Relaxed structures: Fd-3m C(110) on Pnma SrV2O6(001)

4 cells of C(110) on 1 of SrV2O6(001), with [001] along [010]; the film is strained by +2.4% and −4.0% in the plane and +0.0% along its normal. The learned potential PET-MAD placed the film on the substrate, for up to three pairs of terminations. DFT then relaxed up to 6 Å on each side of the interface, with the rest of the substrate held and the rest of the film rigid, and the same atoms of each slab alone.

The interface (C88H8O36Sr6V12), relaxed in r2SCAN+rVV10:
150
Lattice="3.6458 0 0 0 9.6631 0 0 0 46.08" pbc="T T F"
O 0.914 5.756 6.538
O 2.735 7.846 6.937
V 0.914 7.253 7.247
O 2.737 1.723 7.305
O 0.912 9.375 7.27
V 2.74 0.059 7.688
Sr 0.911 3.503 7.728
O 0.914 6.96 8.836
O 2.736 4.526 9.193
O 2.739 9.489 9.321
O 0.914 2.119 9.739
V 2.733 4.864 10.81
Sr 0.913 8.419 10.844
O 2.736 6.506 11.046
V 0.91 2.475 11.308
O 0.912 4.525 11.276
O 2.735 2.96 11.594
O 0.911 0.998 12.116
O 2.734 8.665 12.674
O 0.911 6.711 13.22
O 2.734 5.145 13.511
V 2.734 7.193 13.509
O 0.911 3.147 13.723
Sr 2.734 1.269 13.913
V 0.911 4.801 13.977
O 2.734 7.565 15.085
O 0.911 0.264 15.456
O 0.911 5.096 15.601
O 2.734 2.733 15.973
Sr 2.734 6.101 17.145
V 0.911 9.632 17.081
O 0.911 7.979 17.335
O 2.734 0.314 17.547
V 2.734 2.361 17.549
O 0.911 1.88 17.838
O 2.734 3.834 18.384
O 0.911 5.83 18.942
O 2.736 7.799 19.475
V 0.913 7.306 19.758
O 0.912 9.363 19.795
O 2.738 1.674 20.023
Sr 0.916 3.538 20.177
V 2.734 0.028 20.266
O 0.918 6.981 21.331
O 2.74 4.727 21.484
O 2.732 9.387 21.891
O 0.934 1.992 22.347
V 2.753 4.98 23.115
Sr 0.902 8.412 23.374
O 0.922 4.579 23.479
O 2.762 6.608 23.514
V 0.83 2.628 23.823
O 2.749 3.15 23.935
O 0.665 1.055 24.854
C 1.296 0.957 26.127
C 1.352 3.369 26.215
C 1.367 8.2 26.238
C 2.112 9.386 26.213
C 2.068 2.186 26.338
C 2.075 4.588 26.303
C 1.367 5.779 26.317
C 2.059 6.986 26.33
C 3.122 6.993 27.349
C 0.323 8.204 27.339
C 3.1 9.414 27.34
C 0.34 0.946 27.369
C 3.113 2.153 27.362
C 0.326 3.366 27.354
C 3.114 4.576 27.352
C 0.314 5.783 27.355
C 1.262 0.949 28.63
C 2.167 2.161 28.65
C 1.261 3.368 28.634
C 2.173 4.575 28.642
C 1.266 5.784 28.643
C 2.172 6.993 28.64
C 1.265 8.202 28.63
C 2.176 9.406 28.634
C 0.352 0.951 29.89
C 3.085 2.159 29.89
C 0.352 3.367 29.89
C 3.085 4.575 29.89
C 0.352 5.783 29.89
C 3.085 6.991 29.89
C 0.352 8.199 29.89
C 3.085 9.406 29.89
C 1.262 0.951 31.147
C 2.175 2.159 31.148
C 1.262 3.367 31.147
C 2.175 4.575 31.148
C 1.262 5.783 31.147
C 2.175 6.991 31.148
C 1.262 8.199 31.147
C 2.175 9.407 31.148
C 0.352 0.951 32.405
C 3.085 2.159 32.405
C 0.352 3.367 32.405
C 3.085 4.575 32.405
C 0.352 5.783 32.405
C 3.085 6.991 32.405
C 0.352 8.199 32.405
C 3.085 9.406 32.405
C 1.262 0.951 33.663
C 2.175 2.159 33.663
C 1.262 3.367 33.663
C 2.175 4.575 33.663
C 1.262 5.783 33.663
C 2.175 6.991 33.663
C 1.262 8.199 33.663
C 2.175 9.407 33.663
C 0.352 0.951 34.921
C 3.085 2.159 34.921
C 0.352 3.367 34.921
C 3.085 4.575 34.921
C 0.352 5.783 34.921
C 3.085 6.991 34.921
C 0.352 8.199 34.921
C 3.085 9.406 34.921
C 1.262 0.951 36.172
C 2.175 2.158 36.172
C 1.262 3.366 36.172
C 2.175 4.574 36.172
C 1.262 5.782 36.172
C 2.175 6.99 36.172
C 1.262 8.198 36.172
C 2.175 9.405 36.172
C 0.349 0.95 37.426
C 3.089 2.158 37.427
C 0.349 3.365 37.426
C 3.089 4.573 37.427
C 0.349 5.781 37.426
C 3.089 6.989 37.427
C 0.349 8.197 37.426
C 3.089 9.405 37.427
C 1.282 0.95 38.647
C 2.156 2.157 38.647
C 1.282 3.365 38.647
C 2.156 4.573 38.647
C 1.282 5.781 38.647
C 2.156 6.989 38.647
C 1.282 8.197 38.647
C 2.156 9.405 38.647
H 0.694 0.946 39.567
H 2.746 2.157 39.567
H 0.694 3.362 39.567
H 2.746 4.572 39.567
H 0.694 5.777 39.567
H 2.746 6.988 39.567
H 0.694 8.193 39.567
H 2.746 9.404 39.567
